Relaxed crystal structures

Ca2(CN2)I2 (C2/m), relaxed in rev-vdW-DF2:
{"group": "C2/m", "cell": {"a": 9.28, "b": 4.091, "c": 9.388, "beta": 95.83}, "sites": [["Ca", "4i", 0.3094, 0, 0.1627], ["C", "2a", 0, 0, 0], ["N", "4i", 0.1231, 0, 0.9609], ["I", "4i", 0.3738, 0, 0.674]]}

CaCN2 (R-3m), relaxed in rev-vdW-DF2:
{"group": "R-3m", "cell": {"a": 3.662, "c": 14.852}, "sites": [["Ca", "3a", 0, 0, 0], ["C", "3b", 0, 0, 0.5], ["N", "6c", 0, 0, 0.4169]]}

Li2CN2 (I4/mmm), relaxed in rev-vdW-DF2:
{"group": "I4/mmm", "cell": {"a": 3.659, "c": 8.752}, "sites": [["Li", "4d", 0, 0.5, 0.25], ["C", "2a", 0, 0, 0], ["N", "4e", 0, 0, 0.1411]]}

LiOCN (R3m), relaxed in rev-vdW-DF2:
{"group": "R3m", "cell": {"a": 3.235, "c": 14.31}, "sites": [["Li", "3a", 0, 0, 0], ["N", "3a", 0, 0, 0.4084], ["C", "3a", 0, 0, 0.4916], ["O", "3a", 0, 0, 0.577]]}

CdCN2 (R-3m), relaxed in rev-vdW-DF2:
{"group": "R-3m", "cell": {"a": 3.549, "c": 14.598}, "sites": [["Cd", "3a", 0, 0, 0], ["C", "3b", 0, 0, 0.5], ["N", "6c", 0, 0, 0.4154]]}

LiAl(CN2)2 (C2/m), relaxed in rev-vdW-DF2:
{"group": "C2/m", "cell": {"a": 9.513, "b": 3.098, "c": 5.489, "beta": 103.86}, "sites": [["Al", "2a", 0, 0, 0], ["Li", "2d", 0, 0.5, 0.5], ["N", "4i", 0.6127, 0, 0.1955], ["C", "4i", 0.7473, 0, 0.2257], ["N", "4i", 0.8771, 0, 0.2518]]}

ZnCN2 (I-4m2), relaxed in rev-vdW-DF2:
{"group": "I-4m2", "cell": {"a": 3.359, "c": 9.31}, "sites": [["Zn", "2a", 0, 0, 0], ["C", "2c", 0, 0.5, 0.25], ["N", "4f", 0, 0.5, 0.1178]]}

BeCN2 (I-4m2), relaxed in rev-vdW-DF2:
{"group": "I-4m2", "cell": {"a": 2.968, "c": 8.616}, "sites": [["Be", "2a", 0, 0, 0], ["C", "2c", 0, 0.5, 0.25], ["N", "4f", 0, 0.5, 0.1074]]}

BeCN2 (I-42d), relaxed in rev-vdW-DF2:
{"group": "I-42d", "cell": {"a": 3.756, "c": 6.979}, "sites": [["Be", "4a", 0, 0, 0], ["C", "4b", 0, 0, 0.5], ["N", "8d", 0.2949, 0.25, 0.125]]}

LiSc(CN2)2 (C2/m), relaxed in rev-vdW-DF2:
{"group": "C2/m", "cell": {"a": 9.91, "b": 3.328, "c": 5.644, "beta": 104.35}, "sites": [["Sc", "2a", 0, 0, 0], ["Li", "2d", 0, 0.5, 0.5], ["N", "4i", 0.6214, 0, 0.2081], ["C", "4i", 0.7505, 0, 0.2404], ["N", "4i", 0.8763, 0, 0.2702]]}

ZnBe(CN2)2 (C222), relaxed in rev-vdW-DF2:
{"group": "C222", "cell": {"a": 4.496, "b": 8.878, "c": 4.489}, "sites": [["Be", "2a", 0, 0, 0], ["Zn", "2c", 0.5, 0, 0.5], ["C", "4k", 0.25, 0.25, 0.2211], ["N", "8l", 0.2238, 0.1121, 0.2233]]}

LiAl(CN2)2 (C222), relaxed in rev-vdW-DF2:
{"group": "C222", "cell": {"a": 4.783, "b": 9.17, "c": 4.596}, "sites": [["Al", "2a", 0, 0, 0], ["Li", "2c", 0.5, 0, 0.5], ["C", "4k", 0.25, 0.25, 0.2273], ["N", "8l", 0.2254, 0.1168, 0.233]]}

LiGa(CN2)2 (C222), relaxed in rev-vdW-DF2:
{"group": "C222", "cell": {"a": 4.776, "b": 9.205, "c": 4.698}, "sites": [["Ga", "2a", 0, 0, 0], ["Li", "2c", 0.5, 0, 0.5], ["C", "4k", 0.25, 0.25, 0.2291], ["N", "8l", 0.2351, 0.1168, 0.2388]]}

Y2(CN2)3 (C2/m), relaxed in rev-vdW-DF2:
{"group": "C2/m", "cell": {"a": 14.237, "b": 3.76, "c": 5.237, "beta": 95.67}, "sites": [["Y", "4i", 0.1345, 0, 0.0687], ["C", "2c", 0, 0, 0.5], ["C", "4i", 0.6717, 0, 0.5938], ["N", "4i", -0.0122, 0, 0.2641], ["N", "4i", 0.6565, 0, 0.3616], ["N", "4i", 0.6904, 0, 0.8319]]}

LiLu(CN2)2 (C2/m), relaxed in r2SCAN:
{"group": "C2/m", "cell": {"a": 10.042, "b": 3.498, "c": 5.805, "beta": 104.85}, "sites": [["Lu", "2a", 0, 0, 0], ["Li", "2d", 0, 0.5, 0.5], ["N", "4i", 0.6244, 0, 0.2138], ["C", "4i", 0.7514, 0, 0.2467], ["N", "4i", 0.8752, 0, 0.2771]]}

Lu2(CN2)3 (C2/m), relaxed in rev-vdW-DF2:
{"group": "C2/m", "cell": {"a": 6.19, "b": 10.891, "c": 5.377, "beta": 111.86}, "sites": [["Lu", "4g", 0, 0.3363, 0], ["C", "2d", 0, 0.5, 0.5], ["C", "4h", 0, 0.1998, 0.5], ["N", "4i", 0.4901, 0, 0.2672], ["N", "8j", 0.8817, 0.2023, 0.259]]}

Y2(CN2)3 (C2/m), relaxed in r2SCAN:
{"group": "C2/m", "cell": {"a": 6.34, "b": 11.335, "c": 5.421, "beta": 112.15}, "sites": [["Y", "4g", 0, 0.3375, 0], ["C", "2d", 0, 0.5, 0.5], ["C", "4h", 0, 0.2055, 0.5], ["N", "4i", 0.4936, 0, 0.2716], ["N", "8j", 0.8794, 0.2075, 0.2633]]}
